Relaxed structures: P-4m2 AlGaAs2(112) [zincblende (110)] on I23 Bi12GeO20(110)

3 cells of AlGaAs2(112) on 2 of Bi12GeO20(110), with [20-1] along [001]; the film is strained by +3.3% and +3.1% in the plane and −1.6% along its normal. The learned potential PET-MAD placed the film on the substrate, for up to three pairs of terminations. DFT then relaxed up to 6 Å on each side of the interface, with the rest of the substrate held and the rest of the film rigid, and the same atoms of each slab alone.

The strained slab of P-4m2 AlGaAs2(112) [zincblende (110)] alone (33 Al, 66 As and 33 Ga atoms), relaxed in r2SCAN+rVV10:
132
Lattice="5.8386 8.257 0 -11.6771 8.257 0 0 0 33.6" pbc="T T F"
As -4.976 5.229 6.784
As -1.089 6.631 6.774
As 2.809 7.981 6.784
As -10.82 9.383 6.773
As -6.922 10.734 6.784
As -3.035 12.136 6.773
Al -2.642 4.844 7.444
Ga 1.237 6.21 7.433
Al 5.143 7.596 7.443
Ga -8.493 8.963 7.433
Al -4.588 10.349 7.443
Ga -0.709 11.715 7.433
Al -5.422 6.502 8.844
Al 2.362 9.254 8.843
Al -7.369 12.006 8.844
Ga 0.414 2.374 8.861
As -2.006 3.024 8.919
As 1.889 4.403 8.931
As -7.842 7.155 8.93
Ga -1.532 7.878 8.862
As -3.952 8.53 8.918
As -0.057 9.908 8.93
Ga -3.478 13.383 8.862
As -5.898 14.034 8.919
Ga -2.518 4.458 10.909
As -4.947 5.135 10.874
Al 1.38 5.838 10.904
As -1.042 6.503 10.887
As 2.837 7.887 10.874
Al -8.351 8.591 10.904
As -10.773 9.255 10.886
Ga -4.464 9.963 10.909
As -6.893 10.64 10.875
Al -0.566 11.343 10.904
As -2.988 12.007 10.886
Ga -6.411 15.468 10.909
Al 0.405 2.389 12.86
As -2.014 3.043 12.867
As 1.867 4.428 12.859
Ga -5.439 6.512 12.866
As -7.864 7.18 12.859
Al -1.541 7.894 12.86
As -3.96 8.547 12.867
Ga 2.346 9.264 12.866
As -0.08 9.932 12.859
Ga -7.385 12.017 12.866
Al -3.487 13.398 12.86
As -5.906 14.052 12.867
Al -2.507 4.456 14.829
As -4.926 5.109 14.836
Ga 1.38 5.827 14.835
As -1.046 6.494 14.828
As 2.859 7.862 14.836
Ga -8.351 8.579 14.835
As -10.777 9.247 14.828
Al -4.453 9.961 14.829
As -6.872 10.614 14.836
Ga -0.566 11.331 14.835
As -2.992 11.999 14.828
Al -6.399 15.465 14.829
Ga 0.414 2.389 16.804
As -2.012 3.056 16.797
As 1.893 4.424 16.805
Al -5.419 6.523 16.798
As -7.838 7.176 16.805
Ga -1.532 7.893 16.804
As -3.958 8.561 16.797
Al 2.366 9.275 16.798
As -0.053 9.928 16.805
Al -7.365 12.027 16.798
Ga -3.478 13.398 16.804
As -5.904 14.066 16.797
Ga -2.498 4.456 18.774
As -4.924 5.123 18.767
Al 1.4 5.837 18.767
As -1.019 6.491 18.774
As 2.861 7.876 18.767
Al -8.331 8.589 18.767
As -10.75 9.243 18.774
Ga -4.444 9.96 18.774
As -6.87 10.628 18.767
Al -0.547 11.342 18.767
As -2.966 11.995 18.774
Ga -6.39 15.465 18.774
Al 0.434 2.399 20.737
As -1.985 3.053 20.744
As 1.895 4.438 20.736
Ga -5.41 6.522 20.743
As -7.836 7.19 20.736
Al -1.512 7.904 20.737
As -3.932 8.557 20.744
Ga 2.375 9.275 20.743
As -0.051 9.942 20.736
Ga -7.356 12.027 20.743
Al -3.459 13.408 20.737
As -5.878 14.062 20.744
Al -2.498 4.464 22.69
As -4.917 5.146 22.729
Ga 1.398 5.852 22.701
As -1.036 6.509 22.707
As 2.868 7.898 22.729
Ga -8.333 8.604 22.701
As -10.767 9.262 22.707
Al -4.444 9.968 22.69
As -6.863 10.651 22.729
Ga -0.548 11.356 22.701
As -2.982 12.014 22.707
Al -6.39 15.473 22.69
Ga 0.429 2.383 24.736
As -1.998 3.038 24.662
As 1.904 4.41 24.682
As -7.827 7.162 24.682
Ga -1.518 7.887 24.736
As -3.944 8.543 24.662
As -0.042 9.915 24.682
Ga -3.464 13.392 24.736
As -5.89 14.047 24.662
Al -5.414 6.512 24.758
Al 2.371 9.264 24.758
Al -7.36 12.016 24.758
Ga -2.621 4.848 26.171
Al 1.258 6.212 26.178
Ga 5.163 7.6 26.171
Al -8.473 8.965 26.178
Ga -4.567 10.352 26.171
Al -0.688 11.717 26.178
As -4.958 5.243 26.816
As -1.077 6.641 26.827
As 2.827 7.995 26.816
As -10.808 9.393 26.827
As -6.904 10.747 26.816
As -3.023 12.145 26.827
